Relaxed surfaces of Ba5Ru2O10 (P63/mmc)

Miller indices refer to the conventional cell with roughly a = 6.0 Å, c = 18.0 Å. A slab's termination, or an adsorbate's site, needn't be the most stable one. Unless it was free, the lattice is the bulk crystal's, which may come from another functional.

A (10-12) slab (20 Ba, 40 O and 8 Ru atoms), relaxed in r2SCAN with the first 30 atoms held:
68
Lattice="5.9721 0 0 0 20.6612 0 0 0 23.538" pbc="T T F"
O 0 0.328 8.846
Ba 2.986 0.433 9.027
O 0 13.633 9.214
O 2.986 3.429 9.433
O 1.383 18.565 9.422
O 4.589 18.565 9.422
Ba 0 3.07 9.494
O 1.383 8.297 9.531
O 4.589 8.297 9.531
Ba 2.986 13.4 9.495
Ba 2.986 6.272 9.636
Ru 0 9.577 9.715
O 1.31 11.144 9.685
O 4.663 11.144 9.685
Ba 0 16.121 9.914
Ba 2.986 17.462 11.125
Ru 2.986 3.344 11.324
O 1.676 1.777 11.354
O 4.296 1.777 11.354
Ba 0 6.65 11.403
O 1.603 4.624 11.507
O 4.369 4.624 11.507
Ba 2.986 9.852 11.544
Ba 0 20.182 11.544
O 0 9.492 11.606
O 1.603 15.018 11.617
O 4.369 15.018 11.617
O 2.986 19.949 11.824
Ba 0 12.488 12.012
O 2.986 12.593 12.193
Ba 0.562 14.636 6.78
Ba 3.217 4.096 6.915
O 4.694 19.867 6.93
Ru 0.068 0.752 7.028
O 4.708 1.989 7.02
O 1.343 19.814 6.954
O 1.43 1.979 7.09
O 2.433 6.462 7.131
O 1.507 12.359 7.245
O 4.638 12.493 7.161
Ba 0.084 7.16 7.276
O 5.869 17.271 7.345
Ba 2.982 17.77 7.253
O 5.952 9.968 7.714
Ba 2.968 10.079 7.751
Ru 5.962 18.97 8.139
Ru 5.97 11.92 8.293
O 2.347 15.569 8.264
O 5.235 5.209 8.415
O 2.249 7.712 12.624
Ru 2.984 1.001 12.746
O 5.333 18.013 12.774
Ru 2.976 14.612 12.899
Ba 5.956 2.841 13.288
O 2.965 2.953 13.325
O 2.883 16.311 13.694
O 4.493 0.562 13.793
Ba 3.07 5.762 13.763
Ba 5.968 15.813 13.786
O 1.651 0.428 13.877
O 5.419 6.461 13.908
O 4.419 10.944 13.946
O 1.725 10.931 14.025
Ru 3.056 12.17 14.011
Ba 0.231 8.826 14.124
O 1.709 13.715 14.109
O 4.33 13.768 14.085
Ba 3.548 18.947 14.259

A (10-12) slab with OH added as an adsorbate (20 Ba, 1 H, 41 O and 8 Ru atoms, net moment 1 μB), relaxed in r2SCAN with the first 20 atoms held:
70
Lattice="5.9721 0 0 0 20.6612 0 0 0 23.538" pbc="T T F"
Ba 0.562 14.636 6.779
Ba 3.217 4.096 6.915
O 4.694 19.867 6.929
Ru 0.068 0.752 7.028
O 4.708 1.989 7.019
O 1.343 19.814 6.953
O 1.43 1.979 7.09
O 2.433 6.462 7.13
O 1.507 12.359 7.245
O 4.638 12.493 7.161
Ba 0.084 7.16 7.276
O 5.869 17.271 7.344
Ba 2.982 17.77 7.253
O 5.952 9.968 7.714
Ba 2.968 10.079 7.751
Ru 5.962 18.97 8.139
Ru 5.97 11.92 8.293
O 2.347 15.569 8.264
O 5.235 5.209 8.415
O 0 0.328 8.845
Ba 3.014 0.505 8.94
O 0 13.64 9.178
O 2.889 3.368 9.403
O 1.363 18.516 9.421
O 4.57 18.52 9.382
Ba 0.01 3.167 9.478
O 4.518 8.354 9.534
Ba 3.029 13.451 9.471
Ba 3.077 6.25 9.563
O 1.334 8.313 9.557
O 4.6 11.16 9.648
Ru 5.929 9.606 9.742
O 1.319 11.118 9.739
Ba 0.125 16.115 9.859
Ba 3.114 17.48 11.202
O 4.324 1.779 11.278
Ru 2.975 3.312 11.307
O 1.63 1.747 11.376
O 1.572 4.573 11.515
O 4.346 4.597 11.53
Ba 0.091 6.704 11.551
O 5.829 9.553 11.636
Ba 2.948 9.746 11.559
Ba 0.042 20.076 11.598
O 1.579 15.105 11.662
O 4.388 15.118 11.651
O 2.973 19.927 11.898
Ba 5.97 12.473 11.961
O 3.073 12.662 12.113
Ru 3.001 1 12.732
O 2.13 7.74 12.828
Ru 2.974 14.607 12.86
O 5.327 18.037 12.916
Ba 0.001 2.746 13.266
O 3.001 2.948 13.306
O 1.619 11.083 13.68
O 2.886 16.292 13.744
O 4.518 0.555 13.77
Ba 3.091 5.727 13.803
Ba 5.963 15.786 13.811
O 1.689 0.471 13.908
O 4.391 10.929 13.917
O 5.325 6.633 13.977
Ru 3.05 12.098 14.066
O 1.733 13.679 14.069
O 4.239 13.685 14.084
Ba 0.262 8.903 14.27
Ba 3.518 18.959 14.349
O 2.976 11.86 16.003
H 2.365 12.541 16.307

A (10-12) slab with O added as an adsorbate (20 Ba, 41 O and 8 Ru atoms), relaxed in r2SCAN with the first 20 atoms held:
69
Lattice="5.9721 0 0 0 20.6612 0 0 0 23.538" pbc="T T F"
Ba 0.562 14.636 6.779
Ba 3.217 4.096 6.915
O 4.694 19.867 6.929
Ru 0.068 0.752 7.028
O 4.708 1.989 7.019
O 1.343 19.814 6.953
O 1.43 1.979 7.09
O 2.433 6.462 7.13
O 1.507 12.359 7.245
O 4.638 12.493 7.161
Ba 0.084 7.16 7.276
O 5.869 17.271 7.344
Ba 2.982 17.77 7.253
O 5.952 9.968 7.714
Ba 2.968 10.079 7.751
Ru 5.962 18.97 8.139
Ru 5.97 11.92 8.293
O 2.347 15.569 8.264
O 5.235 5.209 8.415
O 0 0.328 8.845
Ba 3.009 0.514 8.936
O 0.005 13.64 9.183
O 2.881 3.354 9.361
Ba 3.047 13.468 9.417
O 1.366 18.515 9.417
O 4.57 18.513 9.376
Ba 0.002 3.164 9.474
Ba 3.066 6.24 9.56
O 1.297 8.284 9.597
O 4.489 8.374 9.557
O 1.32 11.106 9.746
O 4.605 11.167 9.652
Ru 5.917 9.601 9.756
Ba 0.138 16.134 9.861
Ba 3.122 17.547 11.205
O 1.623 1.754 11.346
O 4.304 1.797 11.257
Ru 2.954 3.313 11.262
O 1.558 4.589 11.434
O 4.302 4.621 11.478
Ba 0.07 6.662 11.642
Ba 2.932 9.672 11.601
Ba 0.036 20.147 11.624
O 5.823 9.561 11.659
O 1.613 15.196 11.694
O 4.387 15.186 11.65
O 2.976 19.957 11.891
Ba 0.037 12.461 11.996
O 3.06 12.677 12.036
Ru 2.986 1.032 12.72
O 2.095 7.676 12.882
Ru 3.01 14.69 12.892
O 5.317 18.096 12.944
Ba 5.934 2.872 13.295
O 2.956 2.972 13.276
O 4.5 0.602 13.769
Ba 2.978 5.581 13.848
O 1.719 11.002 13.797
Ba 0.018 15.865 13.818
O 2.929 16.322 13.794
O 1.697 0.469 13.905
O 4.4 10.979 13.929
Ru 3.076 12.247 13.856
O 4.367 13.777 14.047
O 5.792 5.325 14.103
O 1.723 13.73 14.05
Ba 0.22 9.081 14.246
O 5.311 6.706 14.261
Ba 3.518 19.044 14.37

A (10-12) slab with O added as an adsorbate (20 Ba, 41 O and 8 Ru atoms, net moment 2 μB), relaxed in r2SCAN with the first 20 atoms held:
69
Lattice="5.9721 0 0 0 20.6612 0 0 0 23.538" pbc="T T F"
Ba 0.562 14.636 6.779
Ba 3.217 4.096 6.915
O 4.694 19.867 6.929
Ru 0.068 0.752 7.028
O 4.708 1.989 7.019
O 1.343 19.814 6.953
O 1.43 1.979 7.09
O 2.433 6.462 7.13
O 1.507 12.359 7.245
O 4.638 12.493 7.161
Ba 0.084 7.16 7.276
O 5.869 17.271 7.344
Ba 2.982 17.77 7.253
O 5.952 9.968 7.714
Ba 2.968 10.079 7.751
Ru 5.962 18.97 8.139
Ru 5.97 11.92 8.293
O 2.347 15.569 8.264
O 5.235 5.209 8.415
O 0 0.328 8.845
Ba 3.014 0.508 8.941
O 0.001 13.642 9.172
O 2.888 3.367 9.405
Ba 3.033 13.435 9.447
O 1.364 18.514 9.422
O 4.572 18.516 9.384
Ba 0.01 3.169 9.48
O 4.524 8.356 9.545
Ba 3.077 6.26 9.566
O 1.332 8.311 9.55
O 4.604 11.16 9.647
Ru 5.936 9.606 9.737
O 1.323 11.117 9.73
Ba 0.134 16.113 9.847
Ba 3.116 17.477 11.205
O 4.323 1.775 11.281
Ru 2.974 3.311 11.31
O 1.63 1.742 11.379
O 1.57 4.571 11.521
O 4.345 4.595 11.532
Ba 0.09 6.708 11.54
O 5.846 9.578 11.639
Ba 2.957 9.817 11.617
O 4.41 15.111 11.644
Ba 0.044 20.076 11.599
O 1.562 15.123 11.683
O 2.974 19.917 11.904
Ba 5.968 12.448 11.971
O 3.011 12.74 12.055
Ru 3.001 0.995 12.736
O 2.106 7.753 12.827
Ru 2.993 14.561 12.794
O 5.343 18.027 12.926
Ba 5.969 2.741 13.266
O 3.002 2.942 13.307
O 2.919 16.254 13.734
O 4.516 0.546 13.774
Ba 3.074 5.747 13.795
O 4.318 11.026 13.79
O 1.727 11.052 13.772
Ba 0.001 15.801 13.8
O 1.688 0.464 13.911
O 5.297 6.674 13.963
O 1.784 13.628 14.089
O 4.257 13.649 14.078
Ba 0.212 8.945 14.208
Ba 3.511 18.946 14.35
Ru 3.03 12.162 14.378
O 3.033 12.009 16.055

A (10-12) slab with O2H added as an adsorbate (20 Ba, 1 H, 42 O and 8 Ru atoms, net moment 1 μB), relaxed in r2SCAN with the first 20 atoms held:
71
Lattice="5.9721 0 0 0 20.6612 0 0 0 23.538" pbc="T T F"
Ba 0.562 14.636 6.779
Ba 3.217 4.096 6.915
O 4.694 19.867 6.929
Ru 0.068 0.752 7.028
O 4.708 1.989 7.019
O 1.343 19.814 6.953
O 1.43 1.979 7.09
O 2.433 6.462 7.13
O 1.507 12.359 7.245
O 4.638 12.493 7.161
Ba 0.084 7.16 7.276
O 5.869 17.271 7.344
Ba 2.982 17.77 7.253
O 5.952 9.968 7.714
Ba 2.968 10.079 7.751
Ru 5.962 18.97 8.139
Ru 5.97 11.92 8.293
O 2.347 15.569 8.264
O 5.235 5.209 8.415
O 0 0.328 8.845
Ba 3.013 0.507 8.942
O 5.969 13.642 9.179
O 2.89 3.368 9.404
O 1.361 18.513 9.423
O 4.569 18.52 9.382
Ba 0.009 3.168 9.48
O 4.519 8.356 9.536
Ba 3.027 13.454 9.47
Ba 3.077 6.25 9.566
O 1.337 8.312 9.551
O 4.601 11.159 9.646
Ru 5.933 9.603 9.741
O 1.321 11.123 9.738
Ba 0.119 16.119 9.859
Ba 3.126 17.484 11.212
O 4.322 1.78 11.283
Ru 2.973 3.316 11.309
O 1.627 1.751 11.379
O 1.57 4.575 11.513
O 4.346 4.599 11.533
Ba 0.094 6.71 11.569
O 5.847 9.549 11.631
Ba 2.951 9.734 11.559
O 1.627 15.126 11.607
Ba 0.039 20.081 11.611
O 4.422 15.115 11.717
Ba 5.961 12.471 11.934
O 2.964 19.931 11.906
O 3.115 12.674 12.121
Ru 2.995 1.007 12.737
O 2.141 7.73 12.818
Ru 2.937 14.618 12.869
O 5.308 18.044 12.932
Ba 5.968 2.759 13.267
O 2.998 2.954 13.309
O 1.594 11.103 13.684
O 4.509 0.562 13.778
Ba 3.102 5.734 13.816
O 4.345 10.877 13.835
Ba 5.938 15.789 13.833
O 2.837 16.297 13.757
O 1.681 0.478 13.913
O 5.347 6.619 14.002
Ru 3.05 12.085 14.044
O 1.643 13.689 13.968
O 4.134 13.669 14.197
Ba 0.285 8.909 14.302
Ba 3.499 18.971 14.36
O 2.92 11.814 15.989
O 2.646 10.405 16.278
H 2.752 10.44 17.237

A (10-12) slab with O2H added as an adsorbate (20 Ba, 1 H, 42 O and 8 Ru atoms, net moment 1 μB), relaxed in r2SCAN with the first 20 atoms held:
71
Lattice="5.9721 0 0 0 20.6612 0 0 0 23.538" pbc="T T F"
Ba 0.562 14.636 6.779
Ba 3.217 4.096 6.915
O 4.694 19.867 6.929
Ru 0.068 0.752 7.028
O 4.708 1.989 7.019
O 1.343 19.814 6.953
O 1.43 1.979 7.09
O 2.433 6.462 7.13
O 1.507 12.359 7.245
O 4.638 12.493 7.161
Ba 0.084 7.16 7.276
O 5.869 17.271 7.344
Ba 2.982 17.77 7.253
O 5.952 9.968 7.714
Ba 2.968 10.079 7.751
Ru 5.962 18.97 8.139
Ru 5.97 11.92 8.293
O 2.347 15.569 8.264
O 5.235 5.209 8.415
O 0 0.328 8.845
Ba 3.014 0.509 8.933
O 0.001 13.644 9.178
O 2.881 3.354 9.389
O 1.366 18.517 9.42
O 4.573 18.519 9.381
Ba 0.007 3.164 9.47
O 1.326 8.309 9.542
O 4.513 8.355 9.521
Ba 3.031 13.448 9.462
Ba 3.068 6.252 9.563
O 4.6 11.163 9.648
Ru 5.925 9.602 9.736
O 1.317 11.119 9.745
Ba 0.148 16.115 9.86
Ba 3.143 17.511 11.211
O 4.317 1.774 11.268
Ru 2.966 3.303 11.292
O 1.619 1.742 11.378
O 1.559 4.557 11.494
O 4.338 4.582 11.506
Ba 0.076 6.678 11.529
O 5.826 9.537 11.627
Ba 2.93 9.709 11.588
Ba 0.049 20.101 11.601
O 4.447 15.132 11.702
O 1.659 15.168 11.655
O 2.969 19.932 11.911
Ba 0.005 12.422 12.013
O 3.063 12.687 12.132
Ru 2.998 1.011 12.734
O 2.106 7.687 12.788
Ru 3.01 14.656 12.882
O 5.324 18.065 12.923
Ba 5.957 2.785 13.256
O 2.996 2.955 13.297
O 4.524 0.578 13.767
Ba 3.058 5.702 13.806
O 1.661 10.927 13.777
O 4.353 10.954 13.758
Ba 0.038 15.839 13.821
O 2.913 16.31 13.784
O 1.701 0.479 13.924
O 5.305 6.558 13.951
Ru 3.008 12.148 14.025
O 1.697 13.69 13.984
Ba 0.154 8.882 14.223
O 4.299 13.763 14.186
Ba 3.537 19.003 14.375
H 4.002 13.648 15.664
O 2.899 12.172 15.946
O 3.558 13.241 16.516

A (10-12) slab with O2H added as an adsorbate (20 Ba, 1 H, 42 O and 8 Ru atoms, net moment 1 μB), relaxed in r2SCAN with the first 20 atoms held:
71
Lattice="5.9721 0 0 0 20.6612 0 0 0 23.538" pbc="T T F"
Ba 0.562 14.636 6.779
Ba 3.217 4.096 6.915
O 4.694 19.867 6.929
Ru 0.068 0.752 7.028
O 4.708 1.989 7.019
O 1.343 19.814 6.953
O 1.43 1.979 7.09
O 2.433 6.462 7.13
O 1.507 12.359 7.245
O 4.638 12.493 7.161
Ba 0.084 7.16 7.276
O 5.869 17.271 7.344
Ba 2.982 17.77 7.253
O 5.952 9.968 7.714
Ba 2.968 10.079 7.751
Ru 5.962 18.97 8.139
Ru 5.97 11.92 8.293
O 2.347 15.569 8.264
O 5.235 5.209 8.415
O 0 0.328 8.845
Ba 3.012 0.507 8.934
O 0 13.643 9.176
O 2.879 3.355 9.389
O 1.365 18.517 9.42
O 4.572 18.52 9.38
Ba 0.005 3.162 9.47
O 1.325 8.309 9.545
O 4.512 8.356 9.524
Ba 3.028 13.449 9.465
Ba 3.068 6.252 9.562
O 4.599 11.163 9.648
Ru 5.925 9.603 9.737
O 1.317 11.119 9.746
Ba 0.145 16.115 9.859
Ba 3.139 17.508 11.206
O 4.315 1.773 11.269
Ru 2.964 3.302 11.292
O 1.618 1.741 11.376
O 1.557 4.557 11.496
O 4.335 4.582 11.506
Ba 0.075 6.677 11.53
O 5.826 9.54 11.63
Ba 2.93 9.713 11.592
O 1.657 15.158 11.643
Ba 0.044 20.096 11.601
O 4.444 15.127 11.699
O 2.966 19.931 11.909
Ba 0.001 12.42 12.014
O 3.066 12.682 12.142
Ru 2.995 1.009 12.733
O 2.105 7.691 12.794
Ru 3.006 14.652 12.876
O 5.32 18.06 12.923
Ba 5.954 2.783 13.256
O 2.994 2.953 13.297
O 4.519 0.574 13.768
Ba 3.056 5.7 13.805
O 1.66 10.924 13.784
O 4.352 10.967 13.775
Ba 0.033 15.831 13.819
O 2.9 16.312 13.772
O 1.694 0.478 13.92
O 5.307 6.551 13.952
Ru 3.002 12.15 14.042
O 1.69 13.687 13.974
Ba 0.157 8.877 14.222
O 4.281 13.771 14.192
Ba 3.528 18.996 14.371
H 3.914 13.698 15.697
O 2.847 12.19 15.951
O 3.442 13.299 16.527

A (10-12) slab (20 Ba, 40 O and 8 Ru atoms), relaxed in r2SCAN with the first 20 atoms held:
68
Lattice="5.9721 0 0 0 20.6612 0 0 0 23.538" pbc="T T F"
Ba 0.562 14.636 6.779
Ba 3.217 4.096 6.915
O 4.694 19.867 6.929
Ru 0.068 0.752 7.028
O 4.708 1.989 7.019
O 1.343 19.814 6.953
O 1.43 1.979 7.09
O 2.433 6.462 7.13
O 1.507 12.359 7.245
O 4.638 12.493 7.161
Ba 0.084 7.16 7.276
O 5.869 17.271 7.344
Ba 2.982 17.77 7.253
O 5.952 9.968 7.714
Ba 2.968 10.079 7.751
Ru 5.962 18.97 8.139
Ru 5.97 11.92 8.293
O 2.347 15.569 8.264
O 5.235 5.209 8.415
O 0 0.328 8.845
Ba 3.013 0.502 8.936
O 0.003 13.642 9.174
O 2.883 3.349 9.388
Ba 3.04 13.459 9.432
O 1.365 18.518 9.419
O 4.57 18.521 9.381
Ba 0.005 3.16 9.469
O 1.329 8.31 9.543
O 4.516 8.356 9.529
Ba 3.069 6.249 9.568
O 4.604 11.162 9.649
Ru 5.93 9.605 9.737
O 1.321 11.116 9.74
Ba 0.138 16.112 9.871
Ba 3.124 17.505 11.207
O 4.317 1.768 11.271
Ru 2.966 3.296 11.291
O 1.62 1.736 11.376
O 1.556 4.547 11.49
O 4.337 4.576 11.505
Ba 0.078 6.669 11.532
O 5.839 9.546 11.635
Ba 2.945 9.679 11.585
Ba 0.042 20.093 11.6
O 4.385 15.148 11.654
O 1.614 15.174 11.697
O 2.967 19.929 11.918
Ba 0.024 12.405 12.041
O 3.041 12.64 12.054
Ru 2.995 1.008 12.738
O 2.138 7.654 12.742
Ru 3.009 14.649 12.902
O 5.322 18.063 12.926
Ba 5.958 2.781 13.253
O 2.995 2.953 13.298
O 4.52 0.577 13.775
Ba 3.073 5.69 13.802
O 1.694 10.945 13.823
Ba 0.013 15.813 13.817
O 2.939 16.292 13.8
O 1.696 0.483 13.926
O 4.379 10.914 13.921
Ru 3.05 12.18 13.871
O 5.328 6.543 13.958
O 4.352 13.73 14.049
O 1.713 13.693 14.052
Ba 0.181 8.886 14.212
Ba 3.541 18.995 14.365

A (10-11) slab (40 Ba, 80 O and 16 Ru atoms), relaxed in r2SCAN with the first 50 atoms held:
136
Lattice="11.9354 0 0 2.9883 18.6235 0 0 0 25.7349" pbc="T T F"
O 1.599 9.896 9.651
O 4.365 9.893 9.65
O 7.567 9.896 9.651
O 10.332 9.893 9.65
Ba 2.979 0.893 9.806
Ba 8.947 0.893 9.806
Ru 2.983 13.73 9.928
Ru 8.951 13.73 9.928
Ba 5.966 7.904 10.039
Ba 11.934 7.904 10.039
Ba 2.979 4.83 10.944
Ba 8.947 4.83 10.944
O 5.964 5.191 10.916
O 11.931 5.191 10.916
Ba 2.981 16.977 10.865
Ba 8.949 16.977 10.865
O 2.984 11.992 11.001
O 8.951 11.992 11.001
O 4.365 14.488 10.978
O 7.567 14.485 10.977
O 10.332 14.488 10.978
O 13.535 14.485 10.977
Ba 5.966 11.934 11.203
Ba 11.933 11.934 11.203
O 2.979 7.158 11.617
O 8.947 7.158 11.617
Ba 5.961 2.383 12.03
Ba 11.928 2.383 12.03
O 2.975 2.324 12.233
O 8.943 2.324 12.233
O 5.963 9.126 12.317
O 11.931 9.126 12.317
Ba 2.98 9.487 12.29
Ba 8.947 9.487 12.29
O 4.583 18.452 12.255
O 7.348 18.455 12.257
O 10.55 18.452 12.255
O 13.315 18.455 12.257
Ba 5.966 15.963 12.368
Ba 11.934 15.963 12.368
Ba 5.96 6.413 13.195
Ba 11.928 6.413 13.195
Ru 2.976 0.587 13.305
Ru 8.943 0.587 13.305
Ba 2.98 13.424 13.428
Ba 8.947 13.424 13.428
O 1.594 4.423 13.583
O 4.36 4.42 13.583
O 7.562 4.423 13.583
O 10.327 4.42 13.583
O 7.441 1.435 7.298
O 10.426 1.366 7.292
Ba 8.969 3.637 7.331
O 11.989 3.694 7.317
O 5.896 3.827 7.278
Ba 14.248 17.665 7.348
O 1.326 1.142 7.371
O 4.604 1.247 7.38
Ba 2.951 3.544 7.366
O 3.053 10.492 7.366
O 8.875 10.487 7.364
Ba 9.559 17.757 7.399
O 11.943 8.429 7.516
Ba 11.934 10.766 7.473
Ba 5.975 11.002 7.692
Ba 2.611 7.866 7.973
Ba 9.313 7.884 7.982
Ru 11.9 1.992 8.293
Ru 5.976 2.117 8.286
O 11.899 17.192 8.388
O 10.504 5.746 8.635
O 4.54 5.968 8.597
O 7.348 5.989 8.567
O 1.472 5.706 8.655
Ba 11.911 14.707 8.696
Ba 5.964 14.975 8.745
O 2.925 15.228 8.72
O 8.985 15.208 8.702
O 10.301 12.592 8.846
O 4.363 12.63 8.859
O 7.565 12.615 8.856
O 13.575 12.605 8.851
Ru 5.956 4.786 9.031
Ru 11.935 4.619 9.101
Ru 2.975 11.091 9.141
Ru 8.958 11.095 9.14
O 4.64 3.173 9.439
O 7.31 3.236 9.402
O 11.727 0.43 9.5
O 6.119 0.608 9.54
O 1.301 3.015 9.501
O 10.581 3.088 9.477
O 5.85 16.975 9.934
O 9.067 15.965 13.3
O 10.625 11.302 13.732
O 5.808 13.709 13.693
O 12.137 13.886 13.734
O 4.617 11.081 13.831
O 7.287 11.144 13.795
O 13.281 11.229 13.757
Ru 2.968 3.221 14.094
Ru 8.952 3.225 14.093
Ru 11.927 9.698 14.132
Ru 5.971 9.53 14.202
O 1.625 1.724 14.387
O 4.361 1.701 14.378
O 7.564 1.686 14.375
O 10.287 1.712 14.382
O 5.93 17.732 14.531
O 11.99 17.712 14.513
Ba 8.951 17.965 14.489
Ba 3.004 18.233 14.538
O 7.387 8.349 14.636
O 1.423 8.571 14.599
O 10.454 8.611 14.578
O 4.578 8.328 14.667
O 3.016 15.749 14.845
Ru 5.951 12.199 14.947
Ru 11.962 12.325 14.941
Ba 2.611 6.432 15.254
Ba 9.314 6.449 15.258
Ba 5.952 3.314 15.541
O 11.922 5.888 15.717
Ba 11.928 3.551 15.761
Ba 5.357 15.183 15.834
O 3.052 3.83 15.87
O 8.873 3.825 15.867
O 11.872 10.622 15.917
Ba 2.958 10.679 15.902
Ba 8.975 10.772 15.868
O 4.486 12.882 15.935
O 13.435 12.95 15.943
O 7.323 13.07 15.854
O 10.6 13.175 15.862
Ba 12.602 15.275 15.885
O 6.03 10.49 15.956

A (10-11) slab with CO added as an adsorbate (40 Ba, 1 C, 81 O and 16 Ru atoms), relaxed in r2SCAN with the first 41 atoms held:
138
Lattice="11.9354 0 0 2.9883 18.6235 0 0 0 25.7349" pbc="T T F"
O 7.441 1.435 7.298
O 10.426 1.366 7.293
Ba 8.969 3.637 7.332
O 11.989 3.694 7.318
O 5.896 3.827 7.279
Ba 14.248 17.665 7.349
O 1.326 1.142 7.371
O 4.604 1.247 7.381
Ba 2.951 3.544 7.366
O 3.053 10.492 7.367
O 8.875 10.487 7.365
Ba 9.559 17.757 7.4
O 11.943 8.429 7.517
Ba 11.934 10.766 7.473
Ba 5.975 11.002 7.693
Ba 2.611 7.866 7.974
Ba 9.313 7.884 7.983
Ru 11.9 1.992 8.294
Ru 5.976 2.117 8.287
O 11.899 17.192 8.389
O 10.504 5.746 8.636
O 4.54 5.968 8.598
O 7.348 5.989 8.567
O 1.472 5.706 8.656
Ba 11.911 14.707 8.696
Ba 5.964 14.975 8.745
O 2.925 15.228 8.721
O 8.985 15.208 8.703
O 10.301 12.592 8.847
O 4.363 12.63 8.859
O 7.565 12.615 8.856
O 13.575 12.605 8.852
Ru 5.956 4.786 9.032
Ru 11.935 4.619 9.102
Ru 2.975 11.091 9.141
Ru 8.958 11.095 9.141
O 4.64 3.173 9.439
O 7.31 3.236 9.403
O 1.301 3.015 9.502
O 10.581 3.088 9.478
O 5.85 16.975 9.935
O 11.744 0.446 9.509
O 6.1 0.612 9.551
O 1.616 9.917 9.648
O 4.405 9.871 9.58
O 7.53 9.866 9.577
O 10.32 9.92 9.642
Ba 2.993 0.816 9.815
Ba 8.958 0.875 9.824
Ru 2.981 13.73 9.923
Ru 8.935 13.704 9.891
Ba 5.966 7.9 10.03
Ba 11.93 7.813 10.11
Ba 3.18 16.964 10.811
Ba 8.832 16.953 10.845
O 5.96 5.299 10.903
O 7.529 14.423 10.934
O 10.355 14.466 10.921
Ba 2.915 4.904 11.002
Ba 9.011 4.908 10.99
O 11.934 5.02 10.953
O 2.985 12.004 11.009
O 8.935 11.999 11.006
O 4.347 14.461 11.024
O 13.536 14.535 10.988
Ba 11.927 11.884 11.296
Ba 5.952 11.906 11.393
O 2.26 7.174 11.543
O 9.634 7.195 11.482
Ba 5.976 2.425 11.873
Ba 11.931 2.442 11.943
O 8.979 2.306 12.292
Ba 2.914 9.416 12.271
Ba 9 9.427 12.261
O 11.917 9.359 12.305
O 13.33 18.379 12.329
O 10.584 18.484 12.256
O 7.378 18.617 12.32
O 2.999 2.393 12.351
O 5.955 8.941 12.372
O 4.571 18.541 12.385
Ba 6.111 16.002 12.461
Ba 11.775 15.962 12.457
Ba 11.938 6.578 13.077
Ba 5.97 6.401 13.259
O 8.849 16.019 13.266
Ru 8.958 0.57 13.372
Ru 3.004 0.664 13.424
Ba 2.981 13.427 13.464
Ba 8.904 13.533 13.484
O 7.529 4.419 13.721
O 10.334 4.424 13.703
O 1.617 4.472 13.738
O 5.84 13.682 13.706
O 4.418 4.486 13.842
O 4.627 11.022 13.829
O 7.279 11.08 13.803
O 13.285 11.282 13.82
O 10.6 11.362 13.799
O 12.125 13.945 13.847
Ru 8.955 3.218 14.164
Ru 2.986 3.272 14.238
Ru 5.965 9.478 14.239
Ru 11.918 9.76 14.158
O 7.582 1.678 14.421
O 4.369 1.735 14.512
O 10.303 1.697 14.458
O 1.634 1.758 14.514
O 10.458 8.618 14.534
Ba 8.946 18.059 14.51
Ba 3.025 18.218 14.532
O 1.416 8.596 14.55
O 11.934 17.694 14.581
O 5.994 17.759 14.589
O 4.568 8.276 14.694
O 7.384 8.286 14.66
Ru 5.953 12.155 14.958
Ru 11.944 12.37 15.02
O 3.078 15.734 14.996
Ba 2.647 6.491 15.485
Ba 9.257 6.502 15.459
Ba 6.007 3.31 15.64
Ba 11.92 3.46 15.723
O 11.954 6.036 15.76
O 8.905 3.785 15.942
Ba 9.015 10.767 15.913
O 4.485 12.84 15.929
O 7.323 13.023 15.866
O 10.574 13.195 15.939
Ba 5.368 15.148 15.916
O 2.974 3.831 16.014
O 6.02 10.447 15.963
O 11.863 10.637 15.955
Ba 2.898 10.665 15.952
O 13.422 12.958 16.035
Ba 12.687 15.31 15.997
C 12.067 6.658 16.973
O 10.969 6.854 17.551
